Relaxed structures from a DFT study of Ge on C's site at the extrinsic stacking fault on (111) in SiC (F-43m)

They can include metastable forms and reference structures, such as a clean host or a free molecule. Learned potentials proposed many of the starting structures, and made any amorphous part.

A guest at one site (C119GeSi120), relaxed in r2SCAN:
240
Lattice="9.2414 -5.3355 0 0 10.671 0 0 0 25.1666" pbc="T T T"
C 4.621 -2.667 1.879
C 7.702 -2.668 1.879
C 0.001 0 1.879
C 3.081 0 1.879
C 6.161 0 1.88
C 1.541 2.667 1.879
C 4.622 2.668 1.879
C 7.702 2.668 1.879
C 0.001 5.335 1.879
C 3.081 5.336 1.88
C 6.162 5.336 1.879
C 1.54 8.004 1.879
Si 6.161 -3.557 2.504
Si 1.541 -0.889 2.504
Si 4.621 -0.889 2.504
Si 7.702 -0.89 2.504
Si 0.001 1.779 2.504
Si 3.081 1.779 2.504
Si 6.162 1.779 2.504
Si 1.541 4.446 2.504
Si 4.622 4.447 2.504
Si 7.702 4.447 2.504
Si 0.001 7.114 2.504
Si 3.08 7.115 2.504
C 6.161 -3.556 4.388
C 1.541 -0.889 4.388
C 4.62 -0.888 4.387
C 7.701 -0.89 4.387
C 0.001 1.779 4.388
C 3.082 1.779 4.388
C 6.163 1.779 4.387
C 1.541 4.445 4.387
C 4.622 4.447 4.387
C 7.702 4.447 4.388
C 0.001 7.113 4.388
C 3.08 7.115 4.387
Si 7.701 -4.446 5.012
Si 3.081 -1.778 5.013
Si 6.16 -1.777 5.012
Si 1.541 0.89 5.012
Si 4.623 0.891 5.012
Si 7.702 0.887 5.012
Si 0.001 3.557 5.013
Si 3.083 3.558 5.012
Si 6.162 3.557 5.013
Si 1.541 6.223 5.012
Si 4.62 6.226 5.012
Si 0.001 8.892 5.012
C 7.7 -4.445 6.897
C 3.081 -1.778 6.898
C 6.157 -1.776 6.896
C 1.542 0.89 6.897
C 4.625 0.892 6.895
C 7.702 0.885 6.896
C 0.001 3.557 6.898
C 3.085 3.559 6.896
C 6.162 3.557 6.898
C 1.54 6.22 6.896
C 4.618 6.228 6.896
C 0.001 8.891 6.897
Si 4.62 -2.667 7.525
Si 7.696 -2.664 7.517
Si 0.001 0 7.52
Si 3.087 0.004 7.517
Si 6.162 0 7.525
Si 1.547 2.671 7.517
Si 4.623 2.669 7.525
Si 7.702 2.661 7.517
Si 0.001 5.334 7.525
Si 3.081 5.336 7.525
Si 6.156 5.339 7.517
Si 1.541 7.997 7.517
C 4.62 -2.667 9.413
C 7.691 -2.66 9.396
C 0.001 0 9.409
C 3.093 0.005 9.396
C 6.162 0 9.413
C 1.551 2.676 9.396
C 4.622 2.668 9.413
C 7.7 2.655 9.396
C 0.001 5.335 9.413
C 3.081 5.336 9.413
C 6.15 5.341 9.396
C 1.542 7.991 9.396
Si 6.161 -3.556 10.042
Si 1.568 -0.905 10.002
Si 4.624 -0.889 10.045
Si 7.701 -0.886 10.045
Si 0.001 1.81 10.002
Si 3.082 1.779 10.042
Si 6.16 1.776 10.045
Si 1.542 4.449 10.045
Si 4.618 4.446 10.045
Si 7.675 4.431 10.002
Si 0.001 7.113 10.042
Si 3.083 7.112 10.045
C 6.161 -3.556 11.941
C 1.582 -0.913 11.873
C 4.625 -0.89 11.94
C 7.701 -0.886 11.94
C 0.001 1.826 11.873
C 3.082 1.779 11.941
C 6.159 1.776 11.94
C 1.542 4.45 11.94
C 4.618 4.446 11.94
C 7.661 4.423 11.873
C 0.001 7.113 11.941
C 3.083 7.112 11.94
Si 0.001 0 12.275
Si 4.618 -2.666 12.573
Si 7.697 -2.663 12.566
Si 3.088 0.002 12.566
Si 6.161 0 12.568
Si 1.546 2.673 12.566
Si 4.624 2.67 12.573
Si 7.7 2.661 12.567
Si 0.001 5.332 12.573
Si 3.081 5.336 12.568
Si 6.155 5.338 12.567
Si 1.543 7.997 12.567
Ge 0.001 0 14.44
C 4.613 -2.663 14.465
C 7.661 -2.602 14.463
C 3.158 0.003 14.463
C 6.161 0 14.455
C 7.665 2.6 14.463
C 1.581 2.733 14.463
C 4.629 2.673 14.465
C 0.001 5.327 14.465
C 3.081 5.336 14.455
C 6.085 5.338 14.463
C 1.577 7.936 14.463
Si 3.079 -1.777 15.107
Si 6.135 -1.745 15.096
Si 7.686 0.85 15.097
Si 4.664 0.896 15.096
Si 0.001 3.555 15.107
Si 3.108 3.591 15.096
Si 6.163 3.558 15.107
Si 1.557 6.185 15.096
Si 4.579 6.231 15.096
Si 7.481 -4.319 15.187
Si 1.761 1.017 15.187
Si 0 8.638 15.187
C 3.074 -1.774 17.004
C 6.153 -1.771 16.996
C 4.632 0.893 16.997
C 7.7 0.879 16.997
C 0.001 3.549 17.004
C 3.089 3.564 16.997
C 6.168 3.561 17.004
C 1.543 6.214 16.996
C 4.611 6.229 16.997
C 7.659 -4.421 17.055
C 1.583 0.914 17.055
C 0.001 8.844 17.055
Si 4.617 -2.665 17.625
Si 7.691 -2.651 17.649
Si 0.001 0 17.601
Si 3.101 0.002 17.649
Si 6.161 0 17.63
Si 1.552 2.685 17.649
Si 4.625 2.67 17.625
Si 7.693 2.65 17.649
Si 0.001 5.331 17.625
Si 3.081 5.336 17.63
Si 6.142 5.337 17.649
Si 1.549 7.986 17.649
C 4.622 -2.668 19.514
C 7.7 -2.658 19.527
C 0 0 19.5
C 3.09 -0.003 19.527
C 6.161 0 19.517
C 1.542 2.678 19.527
C 4.62 2.667 19.514
C 7.694 2.662 19.527
C 0.001 5.337 19.514
C 3.081 5.336 19.517
C 6.152 5.332 19.527
C 1.548 7.997 19.527
Si 6.16 -3.556 20.145
Si 1.541 -0.889 20.139
Si 4.626 -0.892 20.148
Si 7.702 -0.884 20.148
Si 0.001 1.779 20.139
Si 3.082 1.779 20.145
Si 6.157 1.777 20.148
Si 4.617 4.443 20.148
Si 7.701 4.446 20.139
Si 1.54 4.452 20.148
Si 0.001 7.113 20.145
Si 3.086 7.112 20.148
C 6.161 -3.557 22.029
C 1.54 -0.889 22.025
C 4.624 -0.891 22.031
C 7.702 -0.886 22.031
C 0.001 1.778 22.025
C 3.081 1.779 22.029
C 6.159 1.778 22.031
C 1.541 4.449 22.031
C 4.619 4.445 22.031
C 7.702 4.447 22.025
C 0.001 7.114 22.029
C 3.084 7.113 22.031
Si 7.702 -4.446 22.651
Si 3.081 -1.778 22.652
Si 6.163 -1.778 22.655
Si 1.54 0.889 22.651
Si 4.62 0.889 22.655
Si 7.701 0.891 22.655
Si 0.001 3.558 22.652
Si 3.08 3.557 22.655
Si 6.161 3.557 22.652
Si 1.541 6.226 22.655
Si 4.622 6.224 22.655
Si 0.001 8.893 22.651
C 7.702 -4.446 24.536
C 3.081 -1.778 24.537
C 6.162 -1.778 24.538
C 1.541 0.889 24.536
C 4.621 0.889 24.538
C 7.702 0.89 24.538
C 0.001 3.557 24.537
C 3.08 3.557 24.538
C 6.162 3.557 24.537
C 1.541 6.226 24.538
C 4.622 6.225 24.538
C 0.001 8.893 24.536
Si 4.621 -2.667 25.162
Si 7.702 -2.668 25.162
Si 0.001 0 25.161
Si 3.08 0 25.162
Si 6.161 0 25.163
Si 1.54 2.667 25.162
Si 4.621 2.668 25.162
Si 7.702 2.669 25.162
Si 0.001 5.336 25.162
Si 3.081 5.336 25.163
Si 6.162 5.336 25.162
Si 1.54 8.004 25.162

A guest at one site (C119GeSi120), relaxed in r2SCAN:
240
Lattice="9.2414 -5.3355 0 0 10.671 0 0 0 25.1666" pbc="T T T"
C 7.7 -2.667 1.874
C 0.002 0.001 1.871
C 3.081 -0.001 1.872
C 6.159 0.001 1.871
C 9.24 0 1.874
C 1.54 2.668 1.872
C 4.622 2.668 1.872
C 7.703 2.668 1.874
C 3.081 5.333 1.871
C 6.163 5.336 1.874
C 1.541 8.001 1.874
C 4.621 8.001 1.874
Si 6.161 -3.557 2.501
Si 1.541 -0.89 2.496
Si 4.621 -0.89 2.496
Si 7.698 -0.888 2.496
Si 0 1.779 2.496
Si 3.081 1.778 2.496
Si 6.162 1.779 2.496
Si 1.54 4.446 2.496
Si 4.622 4.446 2.496
Si 7.705 4.448 2.496
Si 0 7.114 2.501
Si 3.081 7.109 2.496
C 6.161 -3.557 4.389
C 9.24 -3.555 4.38
C 4.62 -0.892 4.38
C 7.694 -0.886 4.379
C 3.081 1.778 4.379
C 6.163 1.78 4.38
C 1.538 4.446 4.38
C 4.624 4.446 4.38
C 7.709 4.45 4.379
C 0 7.114 4.389
C 3.081 7.105 4.379
C 1.542 9.779 4.38
Si 7.704 -4.445 5.012
Si 6.159 -1.778 5.012
Si 9.233 -1.774 4.997
Si 1.539 0.888 5.001
Si 4.623 0.888 5.001
Si 7.699 0.891 5.012
Si 3.081 3.559 5.001
Si 6.17 3.562 4.997
Si 1.54 6.221 5.012
Si 4.621 6.221 5.012
Si 0.003 8.893 5.012
Si 3.081 8.882 4.997
C 7.706 -4.443 6.901
C 6.156 -1.777 6.901
C 9.223 -1.768 6.873
C 1.539 0.888 6.883
C 4.622 0.888 6.884
C 7.697 0.893 6.901
C 3.081 3.558 6.884
C 6.18 3.567 6.873
C 1.54 6.219 6.901
C 4.622 6.219 6.901
C 0.006 8.894 6.901
C 3.081 8.871 6.873
Si 7.697 -2.663 7.524
Si 0.005 0.002 7.529
Si 3.081 -0.028 7.48
Si 6.157 0.002 7.529
Si 9.235 0.001 7.524
Si 1.516 2.681 7.48
Si 4.645 2.681 7.48
Si 7.706 2.672 7.524
Si 3.081 5.33 7.529
Si 6.168 5.337 7.524
Si 1.543 7.997 7.524
Si 4.619 7.997 7.524
C 3.081 -0.045 9.342
C 1.502 2.69 9.342
C 4.66 2.69 9.342
C 7.696 -2.662 9.413
C 0.008 0.004 9.424
C 6.154 0.004 9.424
C 9.233 0.001 9.413
C 7.707 2.674 9.413
C 3.081 5.327 9.424
C 6.17 5.337 9.413
C 1.543 7.995 9.413
C 4.619 7.995 9.413
Si 3.081 1.778 9.771
Si 6.161 -3.557 10.049
Si 9.236 -3.547 10.046
Si 4.615 -0.9 10.046
Si 6.167 1.788 10.046
Si 1.529 4.446 10.046
Si 4.633 4.446 10.046
Si 0 7.114 10.049
Si 1.546 9.771 10.046
Si 7.695 -0.886 10.053
Si 7.708 4.45 10.053
Si 3.081 7.106 10.053
C 6.161 -3.557 11.946
C 9.165 -3.548 11.949
C 4.651 -0.961 11.949
Ge 3.081 1.778 11.95
C 6.238 1.788 11.949
C 1.494 4.507 11.949
C 4.668 4.507 11.949
C 0 7.114 11.946
C 1.511 9.71 11.949
C 7.69 -0.883 11.95
C 7.713 4.452 11.95
C 3.081 7.101 11.95
Si 7.659 -2.656 12.579
Si 0.007 0.003 12.578
Si 6.155 0.003 12.578
Si 9.21 0.03 12.579
Si 7.744 2.68 12.579
Si 3.081 5.328 12.578
Si 6.193 5.366 12.579
Si 1.53 7.96 12.579
Si 4.632 7.96 12.579
Si 3.081 -0.258 12.677
Si 1.318 2.796 12.677
Si 4.844 2.796 12.677
C 7.692 -2.66 14.474
C 0.005 0.002 14.468
C 3.081 -0.049 14.538
C 6.157 0.002 14.468
C 9.23 0.004 14.474
C 1.498 2.692 14.538
C 4.663 2.692 14.538
C 7.712 2.675 14.474
C 3.081 5.33 14.468
C 6.173 5.34 14.474
C 1.543 7.99 14.474
C 4.619 7.99 14.474
Si 7.706 -4.438 15.107
Si 6.152 -1.779 15.107
Si 9.212 -1.762 15.146
Si 1.536 0.886 15.113
Si 4.626 0.886 15.113
Si 7.697 0.897 15.107
Si 3.081 3.562 15.113
Si 6.191 3.574 15.146
Si 1.536 6.217 15.107
Si 4.626 6.217 15.107
Si 0.01 8.892 15.107
Si 3.081 8.858 15.146
C 7.705 -4.442 17.001
C 6.155 -1.778 17.001
C 9.226 -1.77 17.025
C 1.541 0.889 17.003
C 4.621 0.889 17.003
C 7.698 0.894 17.001
C 3.081 3.556 17.003
C 6.177 3.566 17.025
C 1.538 6.219 17.001
C 4.624 6.219 17.001
C 0.007 8.893 17.001
C 3.081 8.874 17.025
Si 7.694 -2.666 17.634
Si 0.002 0.001 17.626
Si 3.081 -0.005 17.626
Si 6.16 0.001 17.626
Si 9.236 0.005 17.634
Si 1.537 2.67 17.626
Si 4.625 2.67 17.626
Si 7.709 2.67 17.634
Si 3.081 5.333 17.626
Si 6.167 5.341 17.634
Si 1.539 7.995 17.634
Si 4.623 7.995 17.634
C 7.698 -2.669 19.516
C 0.001 0 19.511
C 3.081 -0.001 19.511
C 6.161 0 19.511
C 1.54 2.668 19.511
C 4.622 2.668 19.511
C 7.705 2.667 19.516
C -0.001 5.339 19.516
C 3.081 5.335 19.511
C 6.163 5.339 19.516
C 1.538 8 19.516
C 4.623 8 19.516
Si 6.161 -3.557 20.145
Si 1.541 -0.89 20.137
Si 4.621 -0.89 20.137
Si 7.701 -0.889 20.139
Si 0 1.778 20.137
Si 3.081 1.778 20.135
Si 6.162 1.778 20.137
Si 1.54 4.446 20.137
Si 4.622 4.446 20.137
Si 7.703 4.447 20.139
Si 0.001 7.114 20.145
Si 3.081 7.112 20.139
C 6.161 -3.557 22.026
C 1.541 -0.89 22.021
C 4.621 -0.89 22.021
C 7.701 -0.889 22.023
C 0 1.778 22.021
C 3.081 1.778 22.019
C 6.162 1.778 22.021
C 1.541 4.446 22.021
C 4.621 4.446 22.021
C 7.702 4.446 22.023
C 0 7.114 22.026
C 3.081 7.113 22.023
Si 7.702 -4.446 22.648
Si 3.081 -1.779 22.647
Si 6.161 -1.779 22.648
Si 1.541 0.889 22.645
Si 4.621 0.889 22.645
Si 7.701 0.889 22.648
Si 0 3.557 22.647
Si 3.081 3.556 22.645
Si 6.162 3.557 22.647
Si 1.541 6.224 22.648
Si 4.621 6.224 22.648
Si 0.001 8.892 22.648
C 7.702 -4.446 24.532
C 3.081 -1.779 24.531
C 6.161 -1.779 24.532
C 1.541 0.889 24.529
C 4.621 0.889 24.529
C 7.701 0.889 24.532
C 0 3.557 24.531
C 3.081 3.556 24.529
C 6.162 3.557 24.531
C 1.541 6.224 24.532
C 4.621 6.224 24.532
C 0.001 8.893 24.532
Si 4.621 -2.669 25.156
Si 7.701 -2.668 25.156
Si 0.002 0 25.155
Si 3.081 0 25.154
Si 6.16 0 25.155
Si 1.541 2.667 25.154
Si 4.621 2.667 25.154
Si 7.702 2.668 25.156
Si 0 5.336 25.156
Si 3.081 5.334 25.155
Si 6.162 5.336 25.156
Si 1.541 8.002 25.156

A guest at one site (C119GeSi120), relaxed in r2SCAN:
240
Lattice="9.2414 -5.3355 0 0 10.671 0 0 0 25.1666" pbc="T T T"
Si 4.622 -2.669 0.001
Si 7.704 -2.67 0.006
Si 0 -0.001 0.002
Si 3.08 -0.001 0.002
Si 6.162 -0.002 0.001
Si 1.54 2.666 0.002
Si 4.618 2.665 0.006
Si 7.7 2.666 0.001
Si 0 5.336 0.001
Si 3.08 5.336 0.001
Si 6.16 5.333 0.001
Si 1.54 8.005 0.006
C 7.703 -2.67 1.888
C 0.001 -0.001 1.886
C 3.081 -0.001 1.886
C 6.162 -0.002 1.885
C 1.541 2.666 1.886
C 4.62 2.666 1.888
C 7.701 2.666 1.885
C 0 5.335 1.885
C 3.081 5.335 1.885
C 6.161 5.334 1.885
C 1.541 8.004 1.888
C 4.622 8.001 1.885
Si 1.541 -0.89 2.512
Si 4.621 -0.891 2.51
Si 7.702 -0.891 2.51
Si 0.001 1.777 2.512
Si 3.08 1.777 2.512
Si 6.161 1.777 2.51
Si 1.541 4.445 2.51
Si 4.621 4.445 2.51
Si 7.701 4.445 2.51
Si 0 7.113 2.51
Si 3.081 7.113 2.51
Si 6.162 7.112 2.51
C 6.162 -3.558 4.394
C 1.541 -0.89 4.396
C 4.621 -0.89 4.394
C 7.702 -0.89 4.394
C 0.001 1.777 4.396
C 3.081 1.777 4.396
C 6.161 1.777 4.394
C 1.541 4.445 4.394
C 4.621 4.445 4.394
C 7.702 4.445 4.394
C 0.001 7.113 4.394
C 3.081 7.113 4.394
Si 7.702 -4.447 5.019
Si 3.081 -1.78 5.019
Si 6.162 -1.78 5.019
Si 1.541 0.888 5.021
Si 4.622 0.888 5.019
Si 7.702 0.888 5.018
Si 0.001 3.556 5.019
Si 3.081 3.556 5.019
Si 6.162 3.556 5.019
Si 1.541 6.224 5.019
Si 4.621 6.224 5.018
Si 0.001 8.891 5.019
C 7.701 -4.447 6.904
C 3.081 -1.78 6.904
C 6.161 -1.779 6.903
C 1.541 0.889 6.905
C 4.622 0.889 6.904
C 7.702 0.889 6.9
C 0 3.557 6.904
C 3.082 3.557 6.904
C 6.162 3.557 6.903
C 1.541 6.224 6.903
C 4.621 6.224 6.9
C 0.001 8.891 6.904
Si 7.701 -2.668 7.528
Si 0 -0.001 7.527
Si 3.082 -0.001 7.527
Si 6.164 0 7.526
Si 1.541 2.668 7.527
Si 4.623 2.668 7.528
Si 7.701 2.665 7.527
Si -0.001 5.336 7.526
Si 3.083 5.336 7.526
Si 6.16 5.336 7.527
Si 1.541 8.001 7.528
Si 4.622 8.001 7.527
C 7.7 -2.667 9.411
C 3.084 -0.001 9.41
C 6.166 0.001 9.41
C 9.239 0.004 9.41
C 1.541 2.671 9.41
C 4.623 2.669 9.411
C 7.7 2.664 9.41
C 3.084 5.339 9.41
C 6.157 5.336 9.41
C 9.239 5.334 9.41
C 1.541 8.001 9.411
C 4.623 8 9.41
Si 6.163 -3.558 10.045
Si 9.24 -3.555 10.036
Si 4.63 -0.894 10.032
Si 7.704 -0.889 10.045
Si 3.083 1.78 10.036
Si 6.16 1.777 10.045
Si 4.619 4.446 10.045
Si 7.693 4.441 10.032
Si 1.541 4.457 10.032
Si 0 7.116 10.045
Si 3.082 7.116 10.045
Si 1.541 9.779 10.036
C 6.165 -3.56 11.939
C 9.24 -3.555 11.923
C 1.54 -0.89 11.923
C 4.64 -0.899 11.913
C 7.707 -0.89 11.939
C 3.082 1.78 11.923
C 6.157 1.775 11.939
C 9.24 1.785 11.939
C 4.615 4.446 11.939
C 7.682 4.436 11.913
C 1.54 4.469 11.913
C 3.082 7.12 11.939
Si 3.105 -0.013 12.517
Si 1.54 2.697 12.517
Si 9.217 5.322 12.517
Si 4.627 -2.668 12.561
Si 7.705 -2.669 12.566
Si 6.166 -0.004 12.561
Si 4.616 2.666 12.566
Si 7.695 2.667 12.561
Si 0.002 5.343 12.561
Si 3.079 5.343 12.561
Si 6.156 5.332 12.561
Si 1.54 8.009 12.566
C 4.629 -2.669 14.45
C 3.118 -0.021 14.38
C 6.166 -0.005 14.45
C 1.54 2.713 14.38
C 7.692 2.667 14.45
C 0.002 5.345 14.45
C 3.078 5.345 14.45
C 6.155 5.33 14.45
C 9.203 5.315 14.38
C 7.708 -2.671 14.46
C 4.613 2.665 14.46
C 1.54 8.013 14.46
Si 1.54 0.89 14.811
Si 3.092 -1.777 15.083
Si 6.167 -1.781 15.091
Si 4.626 0.88 15.083
Si 7.701 0.89 15.086
Si 0.005 3.568 15.083
Si 3.074 3.568 15.083
Si 6.154 3.554 15.091
Si 9.229 3.558 15.083
Si 1.54 6.233 15.091
Si 4.62 6.226 15.086
Si 7.695 6.216 15.083
C 6.171 -1.784 16.987
C 9.211 -1.707 16.986
Ge 1.539 0.89 16.99
C 4.696 0.88 16.986
C 7.701 0.89 16.983
C 9.194 3.497 16.986
C 3.109 3.629 16.986
C 6.149 3.551 16.987
C 1.54 6.239 16.987
C 4.62 6.226 16.983
C 7.624 6.216 16.986
C 3.126 8.832 16.986
Si 7.707 -2.671 17.615
Si 6.203 -0.011 17.617
Si 9.23 0.044 17.617
Si 7.669 2.638 17.617
Si 4.613 2.665 17.615
Si 6.118 5.324 17.617
Si 3.09 5.379 17.617
Si 1.539 8.012 17.615
Si 4.652 7.974 17.617
Si 3.303 -0.128 17.716
Si 1.539 2.926 17.716
Si 9.017 5.207 17.716
C 4.632 -2.672 19.512
C 7.705 -2.67 19.505
C 6.17 -0.008 19.512
C 4.615 2.665 19.505
C 7.688 2.663 19.512
C 0.001 5.348 19.512
C 3.078 5.348 19.512
C 6.15 5.328 19.512
C 1.539 8.009 19.505
C 3.122 -0.024 19.579
C 1.539 2.717 19.579
C 9.198 5.311 19.579
Si 9.236 -3.554 20.148
Si 7.71 -0.89 20.139
Si 3.084 1.781 20.148
Si 6.155 1.771 20.139
Si 9.237 1.787 20.139
Si 4.611 4.446 20.139
Si 3.084 7.123 20.139
Si 6.166 7.107 20.139
Si 1.539 9.777 20.148
Si 4.65 -0.906 20.181
Si 7.671 4.429 20.181
Si 1.54 4.481 20.181
C 9.24 -3.557 22.034
C 7.706 -0.892 22.028
C 3.081 1.778 22.034
C 6.156 1.775 22.028
C 9.24 1.783 22.028
C 4.615 4.444 22.028
C 3.081 7.119 22.028
C 6.165 7.11 22.028
C 1.54 9.781 22.034
C 4.637 -0.899 22.054
C 7.684 4.436 22.055
C 1.54 4.465 22.054
Si 3.083 -1.778 22.661
Si 6.172 -1.785 22.666
Si 1.54 0.889 22.657
Si 4.621 0.886 22.661
Si 7.701 0.889 22.652
Si 6.149 3.55 22.666
Si 0.002 3.559 22.661
Si 3.078 3.559 22.661
Si 9.238 3.557 22.661
Si 1.54 6.237 22.666
Si 4.62 6.224 22.652
Si 7.7 6.221 22.661
C 3.081 -1.779 24.545
C 6.167 -1.783 24.548
C 1.54 0.888 24.543
C 4.621 0.888 24.545
C 7.701 0.888 24.539
C 0 3.556 24.545
C 3.08 3.556 24.545
C 6.155 3.552 24.548
C 1.54 6.231 24.548
C 4.621 6.224 24.539
C 7.701 6.223 24.545
C -0.001 8.892 24.545

A guest at one site (C119GeSi120), relaxed in r2SCAN:
240
Lattice="9.2414 -5.3355 0 0 10.671 0 0 0 25.1666" pbc="T T T"
C 4.614 -2.665 1.864
C 7.699 -2.668 1.865
C 0 -0.001 1.866
C 3.082 0.001 1.865
C 6.161 -0.001 1.873
C 1.543 2.667 1.865
C 4.628 2.671 1.864
C 7.702 2.665 1.865
C 0 5.327 1.864
C 3.081 5.335 1.873
C 6.16 5.337 1.865
C 1.539 8 1.865
Si 6.152 -3.553 2.482
Si 1.542 -0.891 2.488
Si 4.619 -0.888 2.497
Si 7.701 -0.892 2.497
Si 0 1.78 2.488
Si 3.09 1.783 2.482
Si 6.163 1.779 2.497
Si 1.541 4.443 2.497
Si 4.623 4.447 2.497
Si 7.7 4.444 2.488
Si 0 7.103 2.482
Si 3.078 7.114 2.497
C 6.142 -3.547 4.358
C 1.542 -0.891 4.371
C 4.618 -0.887 4.385
C 7.7 -0.894 4.385
C 0 1.78 4.371
C 3.099 1.788 4.358
C 6.165 1.779 4.385
C 1.542 4.441 4.385
C 4.624 4.449 4.385
C 7.699 4.444 4.371
C 0 7.092 4.358
C 3.076 7.114 4.385
Si 7.675 -4.432 4.967
Si 3.079 -1.778 5.013
Si 6.156 -1.778 5.01
Si 1.566 0.903 4.967
Si 4.624 0.892 5.01
Si 7.703 0.883 5.01
Si 0 3.554 5.013
Si 3.086 3.557 5.01
Si 6.163 3.557 5.012
Si 1.539 6.219 5.01
Si 4.617 6.228 5.01
Si 0 8.862 4.967
C 7.66 -4.423 6.832
C 1.582 0.912 6.832
C 0 8.844 6.832
C 3.08 -1.779 6.905
C 6.157 -1.778 6.9
C 4.624 0.892 6.9
C 7.702 0.884 6.9
C 0 3.556 6.905
C 3.085 3.557 6.9
C 6.161 3.556 6.905
C 1.539 6.219 6.9
C 4.617 6.227 6.9
Si 0 -0.001 7.244
Si 4.622 -2.669 7.537
Si 7.698 -2.662 7.528
Si 3.088 -0.002 7.528
Si 6.161 -0.001 7.529
Si 1.543 2.674 7.528
Si 4.619 2.666 7.537
Si 7.697 2.661 7.528
Si 0 5.336 7.537
Si 3.081 5.335 7.529
Si 6.154 5.334 7.528
Si 1.545 7.997 7.528
C 4.628 -2.673 9.429
C 7.664 -2.601 9.427
Ge 0 -0.001 9.407
C 3.158 -0.003 9.427
C 6.161 -0.001 9.417
C 7.661 2.601 9.427
C 1.577 2.734 9.427
C 4.613 2.663 9.429
C 0 5.343 9.429
C 3.081 5.335 9.417
C 6.084 5.333 9.427
C 1.58 7.937 9.427
Si 6.162 -3.559 10.07
Si 1.762 -1.018 10.15
Si 4.663 -0.896 10.059
Si 7.685 -0.85 10.059
Si 6.135 1.744 10.059
Si 3.079 1.777 10.07
Si 0 2.034 10.15
Si 7.479 4.317 10.15
Si 4.578 4.439 10.059
Si 1.556 4.485 10.059
Si 0 7.115 10.07
Si 3.107 7.079 10.059
C 6.168 -3.562 11.967
C 1.583 -0.915 12.018
C 4.631 -0.894 11.959
C 7.699 -0.879 11.959
C 0 1.827 12.018
C 3.074 1.774 11.967
C 6.153 1.77 11.959
C 4.61 4.442 11.959
C 7.659 4.421 12.018
C 1.543 4.456 11.959
C 0 7.121 11.967
C 3.089 7.106 11.959
Si 4.625 -2.671 12.587
Si 7.692 -2.651 12.612
Si 0 -0.001 12.564
Si 3.1 -0.002 12.612
Si 6.161 -0.001 12.593
Si 1.549 2.685 12.612
Si 4.617 2.665 12.587
Si 7.69 2.65 12.612
Si 0 5.339 12.587
Si 3.081 5.335 12.593
Si 6.141 5.333 12.612
Si 1.551 7.986 12.612
C 4.62 -2.668 14.475
C 7.694 -2.662 14.489
C 0 -0.001 14.462
C 3.09 0.003 14.489
C 6.161 -0.001 14.479
C 1.548 2.673 14.489
C 4.622 2.668 14.475
C 7.7 2.657 14.489
C 0 5.333 14.475
C 3.081 5.335 14.479
C 6.152 5.338 14.489
C 1.542 7.993 14.489
Si 7.701 -4.447 15.105
Si 3.082 -1.78 15.111
Si 6.156 -1.777 15.115
Si 1.541 0.889 15.105
Si 4.625 0.892 15.115
Si 7.702 0.883 15.115
Si 0 3.557 15.111
Si 3.086 3.558 15.115
Si 6.16 3.556 15.111
Si 1.54 6.218 15.115
Si 4.616 6.228 15.115
Si 0 8.891 15.105
C 7.702 -4.447 16.996
C 3.081 -1.779 17
C 6.158 -1.778 17.003
C 1.54 0.888 16.996
C 4.623 0.891 17.003
C 7.702 0.885 17.003
C 0 3.556 17
C 3.084 3.557 17.003
C 6.161 3.556 17
C 1.54 6.221 17.003
C 4.618 6.226 17.003
C 0 8.892 16.996
Si 4.619 -2.668 17.626
Si 7.701 -2.669 17.621
Si 0 -0.001 17.62
Si 3.081 0 17.621
Si 6.161 -0.001 17.627
Si 1.541 2.667 17.621
Si 4.622 2.668 17.626
Si 7.702 2.666 17.621
Si 0 5.333 17.626
Si 3.081 5.335 17.627
Si 6.161 5.336 17.621
Si 1.54 8.002 17.621
C 4.62 -2.668 19.509
C 7.701 -2.669 19.506
C 0 -0.001 19.504
C 3.081 0 19.506
C 6.161 -0.001 19.509
C 1.541 2.667 19.506
C 4.622 2.667 19.509
C 7.702 2.667 19.506
C 0 5.334 19.509
C 3.081 5.335 19.509
C 6.161 5.335 19.506
C 1.54 8.002 19.506
Si 6.161 -3.558 20.132
Si 1.54 -0.89 20.13
Si 4.62 -0.889 20.133
Si 7.701 -0.891 20.133
Si 0 1.777 20.13
Si 3.081 1.778 20.132
Si 6.162 1.778 20.133
Si 1.541 4.445 20.133
Si 4.621 4.446 20.133
Si 7.702 4.446 20.13
Si 0 7.113 20.132
Si 3.08 7.113 20.133
C 6.161 -3.557 22.016
C 1.54 -0.89 22.014
C 4.62 -0.889 22.016
C 7.701 -0.891 22.016
C 0 1.777 22.014
C 3.081 1.778 22.016
C 6.162 1.778 22.016
C 1.541 4.445 22.016
C 4.621 4.446 22.016
C 7.702 4.446 22.014
C 0 7.113 22.016
C 3.08 7.113 22.016
Si 7.701 -4.447 22.64
Si 3.08 -1.779 22.639
Si 6.16 -1.779 22.641
Si 1.54 0.889 22.64
Si 4.622 0.889 22.641
Si 7.701 0.888 22.641
Si 0 3.555 22.639
Si 3.081 3.557 22.641
Si 6.162 3.557 22.639
Si 1.54 6.223 22.641
Si 4.62 6.224 22.641
Si 0 8.892 22.64
C 7.701 -4.447 24.524
C 3.079 -1.778 24.522
C 6.16 -1.779 24.526
C 1.541 0.889 24.524
C 4.622 0.889 24.526
C 7.701 0.887 24.526
C 0 3.554 24.522
C 3.082 3.557 24.526
C 6.163 3.557 24.522
C 1.54 6.223 24.526
C 4.62 6.225 24.526
C 0 8.892 24.524
Si 4.617 -2.666 25.148
Si 7.701 -2.668 25.148
Si 0 -0.001 25.148
Si 3.081 0 25.148
Si 1.541 2.667 25.148
Si 4.624 2.669 25.148
Si 7.701 2.666 25.148
Si 0 5.331 25.148
Si 6.16 5.335 25.148
Si 1.54 8.002 25.148
Si 6.161 -0.001 25.152
Si 3.081 5.335 25.152
